Relaxed structures from a DFT study of S on Mo's site in free-standing monolayer MoS2 (2H) under 2% biaxial compression

They can include metastable forms and reference structures, such as a clean host or a free molecule. Learned potentials proposed many of the starting structures, and made any amorphous part.

A slab (Mo35S73, charge +1, net moment 3 μB), relaxed in r2SCAN+rVV10:
108
Lattice="18.6531 0 0 -9.3265 16.154 0 0 0 19" pbc="T T F"
S 0.001 1.904 7.832
S -7.676 15.202 7.833
S 7.679 15.202 7.831
S 3.124 1.803 8.007
S 6.228 1.801 8.005
S 9.327 1.799 8.009
S 12.426 1.801 8.004
S 15.53 1.803 8.005
S -1.558 4.511 7.983
S 1.559 4.511 7.984
S 4.674 4.492 8.005
S 7.776 4.489 8.013
S 10.878 4.489 8.012
S 13.98 4.492 8.004
S -3.112 7.185 8.001
S 0 7.188 7.999
S 3.113 7.185 8.001
S 6.222 7.177 8.008
S 9.327 7.175 8.012
S 12.432 7.177 8.008
S -4.66 9.865 8.001
S -1.553 9.872 8.002
S 1.554 9.872 8.001
S 4.66 9.865 8.001
S 7.773 9.86 8.004
S 10.881 9.86 8.004
S -6.198 12.549 7.984
S 6.199 12.548 7.983
S 9.327 12.546 8.006
S -3.101 12.56 7.999
S 0 12.563 8.001
S 3.101 12.559 7.998
S -4.64 15.248 7.984
S 4.641 15.247 7.983
S -1.547 15.257 8.002
S 1.547 15.257 8.001
S 0.001 -0.001 8.7
Mo 6.224 0 9.576
Mo 9.327 0.001 9.582
Mo 12.431 0 9.574
Mo -1.561 2.721 9.568
Mo 1.563 2.721 9.569
Mo 4.669 2.695 9.581
Mo 7.774 2.693 9.588
Mo 10.88 2.693 9.588
Mo 13.986 2.695 9.58
Mo -3.111 5.389 9.574
Mo 0 5.389 9.572
Mo 3.112 5.389 9.575
Mo 6.22 5.385 9.588
Mo 9.327 5.384 9.593
Mo 12.434 5.385 9.588
Mo -1.556 8.078 9.579
Mo 1.556 8.078 9.578
Mo 4.665 8.076 9.582
Mo 7.773 8.075 9.588
Mo 10.881 8.074 9.588
Mo 13.989 8.076 9.582
Mo -6.214 10.764 9.575
Mo -3.108 10.767 9.579
Mo 0 10.769 9.58
Mo 3.108 10.767 9.578
Mo 6.215 10.764 9.574
Mo 9.327 10.763 9.58
Mo -7.751 13.439 9.569
Mo 7.751 13.44 9.568
Mo -4.659 13.459 9.573
Mo -1.552 13.462 9.579
Mo 1.553 13.462 9.578
Mo 4.66 13.459 9.572
Mo -6.188 16.146 9.569
Mo 6.189 16.146 9.568
S 0 1.797 11.069
S 3.097 1.788 11.146
S 15.557 1.787 11.144
S 9.326 12.577 11.145
S -7.771 15.255 11.069
S 7.771 15.255 11.069
S 6.217 1.792 11.161
S 9.327 1.793 11.165
S 12.437 1.791 11.16
S -1.555 4.494 11.154
S 1.556 4.494 11.154
S 4.66 4.488 11.161
S 7.772 4.486 11.169
S 10.883 4.486 11.168
S 13.994 4.487 11.16
S -3.108 7.179 11.157
S 0 7.181 11.153
S 3.109 7.179 11.157
S 6.217 7.18 11.165
S 9.327 7.18 11.168
S 12.437 7.18 11.165
S -4.663 9.872 11.157
S -1.554 9.871 11.158
S 1.555 9.871 11.157
S 4.664 9.872 11.157
S 7.77 9.874 11.16
S 10.884 9.874 11.16
S -6.212 12.559 11.154
S -3.107 12.563 11.153
S 0.001 12.564 11.158
S 3.108 12.563 11.152
S 6.212 12.559 11.153
S -4.656 15.253 11.155
S -1.554 15.256 11.158
S 1.556 15.256 11.157
S 4.657 15.253 11.153

A slab (Mo35S73, charge +1, net moment 1 μB), relaxed in HSE06:
108
Lattice="18.5239 0 0 -9.262 16.0422 0 0 0 19" pbc="T T F"
S 3.114 1.798 7.916
S 6.192 1.791 7.929
S 9.27 1.787 7.928
S 12.35 1.782 7.927
S 15.454 1.767 7.945
S -0.025 1.855 7.938
S -1.545 4.502 7.919
S 1.56 4.478 7.926
S 4.648 4.466 7.929
S 7.73 4.462 7.927
S 10.811 4.459 7.929
S 13.894 4.453 7.931
S -3.091 7.137 7.928
S 0.003 7.14 7.928
S 3.091 7.134 7.927
S 6.182 7.133 7.928
S 9.268 7.132 7.929
S 12.35 7.13 7.928
S -4.627 9.797 7.928
S -1.546 9.802 7.928
S 1.536 9.8 7.927
S 4.62 9.792 7.926
S 7.718 9.803 7.927
S 10.804 9.805 7.931
S 6.131 12.442 7.921
S -6.137 12.454 7.918
S -3.078 12.475 7.929
S -0.006 12.472 7.927
S 3.064 12.463 7.924
S 9.257 12.497 7.944
S -7.67 15.094 7.94
S 1.529 15.146 7.926
S 4.579 15.129 7.921
S 7.624 15.096 7.943
S -4.603 15.153 7.926
S -1.537 15.152 7.927
Mo 3.144 0.007 9.5
Mo 6.19 0.005 9.499
Mo 9.259 0.002 9.498
S 0.6 0.343 9.507
Mo -1.558 2.748 9.499
Mo 1.578 2.718 9.5
Mo 4.653 2.685 9.499
Mo 7.731 2.681 9.498
Mo 10.812 2.676 9.498
Mo 13.895 2.666 9.498
Mo 12.353 5.349 9.499
Mo -3.089 5.361 9.499
Mo 0.008 5.361 9.5
Mo 3.1 5.357 9.499
Mo 6.187 5.353 9.498
Mo 9.269 5.351 9.498
Mo -4.632 8.021 9.499
Mo -1.545 8.024 9.499
Mo 1.546 8.023 9.499
Mo 4.632 8.017 9.498
Mo 7.724 8.023 9.498
Mo 10.809 8.022 9.499
Mo -6.164 10.687 9.499
Mo -3.086 10.692 9.499
Mo -0.006 10.691 9.499
Mo 3.075 10.685 9.498
Mo 6.16 10.674 9.498
Mo 9.256 10.698 9.498
Mo -7.664 13.316 9.499
Mo 4.597 13.348 9.497
Mo -4.616 13.369 9.5
Mo -1.541 13.369 9.499
Mo 1.53 13.362 9.498
Mo 7.646 13.355 9.496
Mo 3.063 16.04 9.498
Mo 6.128 15.983 9.496
S 7.627 15.098 11.046
S 3.115 1.799 11.084
S 6.193 1.791 11.069
S 9.27 1.787 11.068
S 12.35 1.781 11.069
S 15.453 1.765 11.05
S -0.024 1.856 11.064
S -1.545 4.502 11.081
S 1.56 4.48 11.074
S 4.648 4.467 11.069
S 7.73 4.462 11.069
S 10.811 4.459 11.068
S 13.894 4.452 11.067
S -3.091 7.137 11.071
S 0.003 7.14 11.07
S 3.092 7.135 11.071
S 6.182 7.133 11.068
S 9.267 7.132 11.068
S 12.35 7.129 11.07
S -4.627 9.797 11.071
S -1.545 9.803 11.071
S 1.537 9.801 11.07
S 4.62 9.793 11.069
S 7.717 9.803 11.069
S 10.803 9.804 11.067
S 6.131 12.443 11.072
S -6.137 12.454 11.081
S -3.077 12.475 11.07
S -0.006 12.473 11.07
S 3.065 12.464 11.071
S 9.255 12.497 11.051
S -7.669 15.095 11.062
S 1.53 15.146 11.07
S 4.58 15.129 11.072
S -4.602 15.153 11.074
S -1.537 15.152 11.071

A slab (Mo35S73, charge +1, net moment 3 μB), relaxed in HSE06:
108
Lattice="18.5239 0 0 -9.262 16.0422 0 0 0 19" pbc="T T F"
S 0.001 1.884 7.839
S -7.628 15.098 7.839
S 7.63 15.1 7.839
S 3.109 1.794 8.008
S 6.187 1.789 8.011
S 9.262 1.787 8.017
S 12.337 1.79 8.011
S 15.415 1.794 8.008
S -1.548 4.481 7.986
S 1.548 4.481 7.986
S 4.644 4.463 8.01
S 7.723 4.458 8.022
S 10.801 4.458 8.022
S 13.881 4.463 8.011
S -3.092 7.136 8.007
S 0 7.139 8.004
S 3.092 7.136 8.007
S 6.179 7.127 8.016
S 9.262 7.125 8.021
S 12.345 7.127 8.017
S -4.627 9.797 8.008
S -1.543 9.804 8.007
S 1.543 9.804 8.007
S 4.628 9.797 8.007
S 7.719 9.789 8.011
S 10.806 9.789 8.011
S -6.155 12.46 7.987
S -3.08 12.473 8.005
S 0 12.476 8.008
S 3.08 12.473 8.005
S 6.155 12.461 7.986
S 9.262 12.453 8.008
S -4.607 15.143 7.987
S 4.607 15.143 7.987
S -1.536 15.151 8.008
S 1.536 15.151 8.008
S 0.001 -0.001 8.699
Mo 6.18 -0.001 9.572
Mo 9.262 0.001 9.581
Mo 12.344 -0.001 9.572
Mo -1.555 2.701 9.56
Mo 1.556 2.701 9.56
Mo 4.637 2.677 9.578
Mo 7.721 2.675 9.588
Mo 10.804 2.675 9.588
Mo 13.887 2.677 9.578
Mo 0 5.35 9.567
Mo 6.177 5.348 9.588
Mo 9.262 5.347 9.594
Mo 12.347 5.348 9.588
Mo -3.089 5.352 9.572
Mo 3.09 5.352 9.571
Mo -4.632 8.02 9.581
Mo -1.545 8.023 9.576
Mo 1.545 8.022 9.576
Mo 4.632 8.02 9.58
Mo 7.719 8.018 9.588
Mo 10.805 8.019 9.588
Mo -6.171 10.69 9.572
Mo -3.087 10.693 9.576
Mo 0 10.695 9.578
Mo 3.087 10.693 9.576
Mo 6.172 10.69 9.571
Mo 9.262 10.687 9.578
Mo -7.701 13.344 9.561
Mo 7.701 13.345 9.561
Mo -4.629 13.367 9.568
Mo -1.542 13.369 9.576
Mo 1.542 13.369 9.576
Mo 4.629 13.367 9.568
Mo -6.145 16.039 9.561
Mo 6.146 16.039 9.561
S 0 1.779 11.051
S 3.077 1.776 11.131
S 15.448 1.776 11.132
S -1.544 4.461 11.14
S 1.544 4.461 11.14
S 4.627 4.457 11.15
S -3.086 7.129 11.147
S 0 7.129 11.141
S 3.086 7.129 11.146
S -4.631 9.805 11.147
S -1.544 9.803 11.147
S 1.544 9.803 11.147
S 4.631 9.805 11.146
S 7.715 9.806 11.15
S -6.171 12.475 11.141
S -3.088 12.478 11.142
S 0 12.477 11.147
S 3.088 12.477 11.142
S 6.171 12.474 11.141
S 9.261 12.49 11.131
S -4.627 15.149 11.141
S 4.627 15.149 11.141
S -7.72 15.152 11.051
S -1.545 15.15 11.147
S 1.545 15.15 11.147
S 7.721 15.152 11.053
S 6.173 1.778 11.15
S 9.262 1.78 11.157
S 12.351 1.778 11.151
S 7.717 4.455 11.161
S 10.807 4.455 11.161
S 13.898 4.457 11.15
S 6.172 7.131 11.156
S 9.262 7.131 11.161
S 12.352 7.131 11.157
S 10.809 9.806 11.15

A slab (Mo35S73, charge +1, net moment 1 μB), relaxed in HSE06:
108
Lattice="18.5239 0 0 -9.262 16.0422 0 0 0 19" pbc="T T F"
S -0.002 1.899 7.838
S -7.618 15.089 7.838
S 7.621 15.095 7.819
S 3.107 1.794 8.024
S 6.187 1.789 8.03
S 9.261 1.786 8.037
S 12.333 1.789 8.025
S 15.407 1.803 8.004
S -1.549 4.486 8.001
S 1.548 4.483 8.004
S 4.643 4.463 8.03
S 7.723 4.458 8.042
S 10.802 4.459 8.041
S 13.881 4.468 8.028
S -3.09 7.137 8.032
S 0 7.139 8.029
S 3.091 7.136 8.03
S 6.178 7.126 8.036
S 9.263 7.123 8.041
S 12.348 7.127 8.038
S -4.625 9.796 8.031
S -1.542 9.804 8.034
S 1.542 9.804 8.032
S 4.626 9.796 8.026
S 7.716 9.784 8.024
S 10.811 9.785 8.027
S 9.266 12.438 8.001
S -6.151 12.456 8
S -3.079 12.472 8.029
S 0 12.475 8.032
S 3.079 12.472 8.024
S 6.155 12.458 7.991
S -4.605 15.141 8.004
S 4.606 15.143 7.992
S -1.536 15.15 8.031
S 1.536 15.15 8.028
S 9.248 16.034 8.65
Mo 6.178 0 9.593
Mo 9.263 0.001 9.602
Mo 12.349 -0.001 9.587
Mo 15.419 0.003 9.553
Mo 1.55 2.698 9.572
Mo 4.636 2.676 9.595
Mo 7.72 2.674 9.608
Mo 10.804 2.674 9.607
Mo 13.885 2.677 9.587
Mo 16.963 2.691 9.559
Mo -3.087 5.35 9.593
Mo 0 5.346 9.587
Mo 3.089 5.35 9.593
Mo 6.176 5.347 9.608
Mo 9.262 5.347 9.614
Mo 12.348 5.348 9.608
Mo -4.631 8.02 9.605
Mo -1.545 8.021 9.602
Mo 1.545 8.022 9.6
Mo 4.633 8.021 9.602
Mo 7.719 8.018 9.606
Mo 10.806 8.018 9.608
Mo -6.171 10.693 9.592
Mo -3.087 10.693 9.602
Mo 0.001 10.695 9.604
Mo 3.089 10.694 9.597
Mo 6.174 10.693 9.585
Mo 9.262 10.684 9.585
Mo 7.714 13.35 9.55
Mo 10.812 13.343 9.557
Mo -4.632 13.369 9.587
Mo -1.542 13.369 9.601
Mo 1.544 13.369 9.598
Mo 4.636 13.37 9.577
Mo -6.151 16.035 9.572
S 7.762 15.173 11.038
S 0.003 1.758 11.064
S 3.072 1.773 11.144
S 15.45 1.774 11.132
S 6.187 12.487 11.146
S 9.261 12.49 11.129
S -7.738 15.164 11.064
S 4.646 15.155 11.148
S 6.171 1.778 11.17
S 9.263 1.78 11.177
S 12.355 1.777 11.165
S -1.542 4.443 11.156
S 1.543 4.453 11.159
S 4.626 4.455 11.17
S 7.717 4.455 11.181
S 10.808 4.454 11.181
S 13.898 4.452 11.167
S -3.086 7.125 11.171
S 0.001 7.124 11.164
S 3.088 7.127 11.169
S 6.174 7.131 11.176
S 9.262 7.132 11.18
S 12.351 7.13 11.178
S -4.634 9.806 11.171
S -1.544 9.803 11.173
S 1.547 9.804 11.171
S 4.637 9.809 11.165
S 7.717 9.81 11.163
S 10.805 9.809 11.166
S -6.186 12.485 11.155
S -3.093 12.48 11.164
S 0.002 12.479 11.171
S 3.098 12.483 11.158
S -4.634 15.151 11.158
S -1.546 15.152 11.169
S 1.551 15.152 11.166

A slab (Mo35S73, net moment 2 μB), relaxed in HSE06:
108
Lattice="18.5239 0 0 -9.262 16.0422 0 0 0 19" pbc="T T F"
S -0.017 1.836 7.916
S 3.105 1.793 7.92
S 6.187 1.789 7.93
S 9.269 1.785 7.93
S 12.353 1.781 7.929
S 15.452 1.756 7.949
S -1.54 4.491 7.913
S 1.554 4.473 7.93
S 4.643 4.464 7.93
S 7.728 4.462 7.929
S 10.813 4.459 7.931
S 13.899 4.452 7.933
S -3.089 7.134 7.93
S 0.002 7.139 7.929
S 3.089 7.133 7.928
S 6.181 7.134 7.93
S 9.268 7.134 7.931
S 12.352 7.131 7.93
S -4.628 9.8 7.931
S -1.546 9.802 7.929
S 1.536 9.8 7.928
S 4.62 9.795 7.928
S 7.718 9.807 7.929
S 10.805 9.81 7.933
S -6.143 12.463 7.912
S -3.079 12.474 7.929
S -0.007 12.472 7.928
S 3.064 12.463 7.925
S 6.136 12.452 7.928
S 9.247 12.503 7.949
S -7.681 15.11 7.917
S 1.531 15.145 7.928
S 4.591 15.13 7.928
S 7.618 15.093 7.912
S -4.611 15.151 7.929
S -1.54 15.151 7.929
Mo 3.131 0.003 9.5
Mo 6.187 0.004 9.499
Mo 9.259 0.001 9.499
S 0.578 0.333 9.509
Mo -1.554 2.745 9.5
Mo 1.567 2.71 9.5
Mo 4.646 2.683 9.499
Mo 7.728 2.679 9.499
Mo 10.811 2.675 9.499
Mo 13.896 2.668 9.499
Mo 12.355 5.349 9.5
Mo -3.083 5.356 9.5
Mo 0.006 5.36 9.5
Mo 3.097 5.356 9.499
Mo 6.185 5.352 9.499
Mo 9.269 5.351 9.499
Mo -4.63 8.022 9.5
Mo -1.545 8.024 9.5
Mo 1.544 8.022 9.499
Mo 4.63 8.018 9.499
Mo 7.723 8.025 9.499
Mo 10.81 8.025 9.5
Mo -6.165 10.694 9.5
Mo -3.086 10.693 9.5
Mo -0.006 10.691 9.5
Mo 3.074 10.686 9.499
Mo 6.159 10.678 9.499
Mo 9.258 10.699 9.499
Mo -7.661 13.322 9.5
Mo 4.596 13.348 9.499
Mo -4.617 13.367 9.5
Mo -1.542 13.368 9.5
Mo 1.53 13.361 9.499
Mo 7.654 13.36 9.499
Mo 3.065 16.037 9.499
Mo 6.135 15.991 9.499
S 15.452 1.755 11.049
S 9.246 12.503 11.05
S -0.016 1.835 11.085
S 3.106 1.794 11.08
S 6.188 1.789 11.068
S 9.269 1.786 11.068
S 12.353 1.78 11.069
S -1.54 4.49 11.088
S 1.555 4.474 11.07
S 4.643 4.464 11.068
S 7.728 4.461 11.068
S 10.812 4.458 11.067
S 13.898 4.452 11.067
S -3.089 7.135 11.07
S 0.002 7.139 11.071
S 3.09 7.134 11.07
S 6.181 7.134 11.068
S 9.267 7.134 11.067
S 12.351 7.131 11.069
S -4.628 9.8 11.07
S -1.546 9.802 11.071
S 1.536 9.8 11.07
S 4.62 9.795 11.07
S 7.718 9.807 11.069
S 10.805 9.81 11.067
S -6.143 12.463 11.088
S -3.079 12.475 11.071
S -0.007 12.472 11.07
S 3.064 12.464 11.073
S 6.136 12.452 11.069
S -7.682 15.111 11.084
S 1.531 15.146 11.07
S 4.591 15.13 11.069
S 7.618 15.092 11.087
S -4.61 15.152 11.07
S -1.539 15.151 11.07

A slab (Mo35S73), relaxed in HSE06:
108
Lattice="18.5239 0 0 -9.262 16.0422 0 0 0 19" pbc="T T F"
S 3.104 1.791 7.924
S 6.186 1.787 7.931
S 9.266 1.784 7.931
S 12.346 1.779 7.931
S 15.438 1.767 7.941
S -0.022 1.854 7.937
S -1.549 4.492 7.925
S 1.554 4.485 7.924
S 4.641 4.463 7.931
S 7.725 4.46 7.931
S 10.808 4.457 7.931
S 13.893 4.455 7.933
S -3.091 7.138 7.928
S 0 7.141 7.929
S 3.089 7.136 7.93
S 6.178 7.133 7.931
S 9.264 7.131 7.931
S 12.349 7.129 7.931
S -4.626 9.796 7.928
S -1.545 9.802 7.929
S 1.537 9.802 7.929
S 4.62 9.796 7.928
S 7.714 9.802 7.931
S 10.805 9.803 7.933
S -6.146 12.454 7.925
S -3.078 12.471 7.929
S -0.004 12.472 7.929
S 3.069 12.466 7.928
S 6.142 12.451 7.929
S 9.25 12.486 7.941
S -7.667 15.095 7.938
S -4.601 15.145 7.924
S -1.537 15.149 7.93
S 1.532 15.144 7.928
S 4.592 15.135 7.929
S 7.662 15.118 7.968
Mo 6.189 0.001 9.5
Mo 9.26 -0.001 9.5
S 0.615 0.355 9.5
Mo 1.561 2.731 9.5
Mo 4.646 2.682 9.5
Mo 7.726 2.677 9.5
Mo 10.807 2.675 9.5
Mo 13.891 2.667 9.5
Mo 16.947 2.726 9.499
Mo 9.266 5.349 9.5
Mo 12.35 5.348 9.5
Mo -3.091 5.364 9.5
Mo 0.007 5.364 9.5
Mo 3.096 5.358 9.5
Mo 6.182 5.351 9.5
Mo -4.631 8.021 9.5
Mo -1.547 8.024 9.5
Mo 1.543 8.024 9.5
Mo 4.629 8.019 9.5
Mo 7.721 8.021 9.5
Mo 10.807 8.021 9.5
Mo -6.161 10.682 9.5
Mo -3.086 10.69 9.5
Mo -0.005 10.692 9.5
Mo 3.076 10.687 9.5
Mo 6.158 10.676 9.5
Mo 9.256 10.696 9.5
Mo 10.835 13.313 9.5
Mo -4.613 13.365 9.5
Mo -1.541 13.365 9.5
Mo 1.532 13.362 9.5
Mo 4.602 13.351 9.5
Mo 7.671 13.361 9.5
Mo -6.116 16.028 9.5
Mo 3.063 16.036 9.5
Mo 6.145 16.004 9.5
S 7.661 15.118 11.032
S 3.103 1.791 11.076
S 6.186 1.787 11.069
S 9.266 1.784 11.069
S 12.346 1.78 11.069
S 15.438 1.767 11.059
S -0.023 1.854 11.062
S -1.549 4.492 11.075
S 1.554 4.485 11.076
S 4.641 4.463 11.069
S 7.725 4.459 11.07
S 10.808 4.457 11.069
S 13.893 4.455 11.067
S -3.091 7.137 11.072
S 0 7.14 11.071
S 3.089 7.136 11.071
S 6.178 7.132 11.069
S 9.265 7.131 11.069
S 12.349 7.129 11.069
S -4.626 9.796 11.072
S -1.545 9.802 11.071
S 1.537 9.802 11.072
S 4.62 9.796 11.072
S 7.715 9.802 11.069
S 10.805 9.803 11.067
S -6.146 12.454 11.075
S -3.078 12.471 11.071
S -0.004 12.472 11.072
S 3.069 12.466 11.072
S 6.142 12.451 11.072
S 9.25 12.485 11.059
S -7.667 15.095 11.063
S -4.6 15.145 11.076
S -1.537 15.149 11.071
S 1.532 15.144 11.072
S 4.592 15.135 11.072

A slab (Mo35S73, charge +2), relaxed in HSE06:
108
Lattice="18.5239 0 0 -9.262 16.0422 0 0 0 19" pbc="T T F"
S 3.12 1.8 7.913
S 6.197 1.794 7.925
S 9.272 1.789 7.922
S 12.355 1.785 7.921
S 15.47 1.759 7.945
S -0.03 1.853 7.946
S -1.541 4.51 7.912
S 1.564 4.471 7.928
S 4.652 4.468 7.925
S 7.734 4.464 7.922
S 10.814 4.46 7.925
S 13.896 4.451 7.928
S -3.092 7.135 7.929
S 0.004 7.139 7.927
S 3.093 7.132 7.922
S 6.186 7.133 7.922
S 9.271 7.134 7.925
S 12.352 7.131 7.924
S -4.629 9.797 7.929
S -1.547 9.801 7.925
S 1.534 9.797 7.922
S 4.619 9.788 7.921
S 7.723 9.805 7.92
S 10.802 9.808 7.928
S 6.117 12.432 7.909
S -6.126 12.452 7.911
S -3.077 12.476 7.927
S -0.01 12.471 7.922
S 3.056 12.458 7.917
S 9.259 12.516 7.944
S -7.67 15.089 7.946
S 1.527 15.147 7.921
S 4.566 15.122 7.909
S 7.582 15.071 7.912
S -4.605 15.16 7.927
S -1.537 15.154 7.922
Mo 3.143 0.021 9.503
Mo 6.193 0.009 9.497
Mo 9.26 0.006 9.494
Mo 12.327 -0.001 9.492
S 0.593 0.339 9.534
Mo 1.589 2.707 9.504
Mo 4.657 2.688 9.498
Mo 7.735 2.684 9.495
Mo 10.814 2.675 9.494
Mo 13.899 2.663 9.494
Mo -1.545 2.768 9.498
Mo 12.356 5.35 9.497
Mo -3.086 5.353 9.5
Mo 0.01 5.359 9.5
Mo 3.104 5.357 9.497
Mo 6.193 5.355 9.495
Mo 9.272 5.352 9.495
Mo -1.545 8.023 9.499
Mo 1.548 8.02 9.496
Mo 4.635 8.014 9.494
Mo 7.724 8.026 9.494
Mo 10.812 8.025 9.496
Mo 13.89 8.019 9.499
Mo -6.169 10.693 9.499
Mo -3.086 10.692 9.498
Mo -0.007 10.69 9.496
Mo 3.073 10.683 9.493
Mo 6.163 10.673 9.492
Mo 9.255 10.704 9.494
Mo -7.638 13.318 9.498
Mo 4.59 13.343 9.489
Mo 7.616 13.346 9.487
Mo -4.616 13.371 9.499
Mo -1.541 13.372 9.496
Mo 1.527 13.361 9.493
Mo 6.105 15.964 9.488
S 15.468 1.753 11.042
S 9.252 12.518 11.041
S 3.127 1.804 11.091
S 6.2 1.795 11.068
S 9.273 1.789 11.066
S 12.354 1.782 11.066
S -0.026 1.862 11.073
S 13.894 4.447 11.066
S -1.541 4.509 11.089
S 1.567 4.477 11.072
S 4.655 4.47 11.068
S 7.734 4.464 11.067
S 10.812 4.459 11.065
S -3.092 7.135 11.07
S 0.006 7.141 11.07
S 3.095 7.135 11.069
S 6.186 7.134 11.066
S 9.268 7.133 11.065
S 12.35 7.13 11.071
S -4.629 9.797 11.069
S -1.545 9.802 11.071
S 1.537 9.799 11.068
S 4.621 9.79 11.064
S 7.721 9.806 11.066
S 10.798 9.808 11.065
S 6.119 12.436 11.07
S -6.127 12.453 11.089
S -3.074 12.476 11.069
S -0.006 12.473 11.067
S 3.059 12.46 11.066
S -7.661 15.088 11.072
S 1.529 15.147 11.064
S 4.568 15.121 11.07
S 7.587 15.074 11.057
S -4.599 15.16 11.073
S -1.534 15.155 11.069

A slab (Mo35S73, charge -1, net moment 1 μB), relaxed in r2SCAN+rVV10:
108
Lattice="18.6531 0 0 -9.3265 16.154 0 0 0 19" pbc="T T F"
S 3.115 1.798 7.919
S 6.225 1.798 7.922
S 9.332 1.795 7.922
S 12.438 1.792 7.922
S 15.548 1.776 7.934
S -0.023 1.857 7.908
S -1.556 4.518 7.91
S 1.56 4.513 7.917
S 4.67 4.491 7.922
S 7.778 4.49 7.922
S 10.887 4.488 7.922
S 13.995 4.486 7.925
S -3.109 7.186 7.92
S 0 7.191 7.92
S 3.11 7.186 7.921
S 6.221 7.183 7.922
S 9.331 7.183 7.922
S 12.438 7.18 7.922
S -4.657 9.867 7.919
S -1.554 9.871 7.919
S 1.549 9.871 7.919
S 4.654 9.868 7.919
S 7.77 9.874 7.922
S 10.884 9.876 7.924
S -6.192 12.547 7.909
S 6.195 12.549 7.922
S -3.099 12.558 7.919
S -0.003 12.559 7.919
S 3.094 12.555 7.918
S 9.312 12.575 7.932
S -7.732 15.206 7.909
S -4.638 15.248 7.916
S 1.548 15.25 7.919
S 4.639 15.243 7.922
S 7.718 15.225 7.928
S -1.548 15.254 7.92
Mo 6.23 0 9.498
S 0.607 0.35 9.501
Mo -1.586 2.748 9.5
Mo 1.557 2.747 9.499
Mo 4.674 2.698 9.498
Mo 7.778 2.694 9.498
Mo 10.884 2.693 9.498
Mo 13.991 2.687 9.499
Mo -3.105 5.4 9.499
Mo 0.004 5.403 9.499
Mo 3.115 5.395 9.499
Mo 6.223 5.388 9.498
Mo 9.332 5.387 9.498
Mo 12.44 5.386 9.498
Mo -4.66 8.079 9.498
Mo -1.555 8.082 9.499
Mo 1.553 8.082 9.499
Mo 4.662 8.077 9.498
Mo 7.775 8.078 9.498
Mo 10.885 8.079 9.498
Mo -6.202 10.765 9.498
Mo -3.105 10.765 9.498
Mo -0.003 10.767 9.498
Mo 3.099 10.764 9.498
Mo 6.202 10.757 9.498
Mo 9.324 10.771 9.498
Mo 4.639 13.447 9.498
Mo 10.911 13.405 9.499
Mo -4.646 13.456 9.498
Mo -1.551 13.458 9.498
Mo 1.545 13.455 9.498
Mo 7.74 13.459 9.498
Mo -6.168 16.128 9.499
Mo 3.091 16.145 9.499
Mo 6.2 16.124 9.499
Mo 0 16.152 9.498
S 3.116 1.798 11.079
S 6.225 1.798 11.074
S 9.331 1.795 11.074
S 12.437 1.792 11.075
S 15.547 1.775 11.065
S -0.022 1.857 11.092
S -1.556 4.519 11.089
S 1.561 4.513 11.081
S 4.67 4.491 11.075
S 7.778 4.49 11.074
S 10.886 4.488 11.074
S 13.995 4.486 11.073
S -3.109 7.187 11.078
S 0 7.191 11.078
S 3.11 7.186 11.077
S 6.221 7.183 11.074
S 9.331 7.183 11.074
S 12.438 7.181 11.075
S -4.657 9.868 11.077
S -1.554 9.872 11.078
S 1.549 9.872 11.078
S 4.655 9.868 11.078
S 7.77 9.874 11.074
S 10.883 9.875 11.073
S -6.192 12.547 11.088
S 6.195 12.549 11.075
S -3.099 12.558 11.077
S -0.003 12.559 11.077
S 3.094 12.555 11.079
S 9.312 12.574 11.065
S -7.731 15.206 11.089
S -4.637 15.248 11.081
S 1.547 15.25 11.078
S 4.639 15.243 11.075
S 7.718 15.224 11.069
S -1.548 15.254 11.076
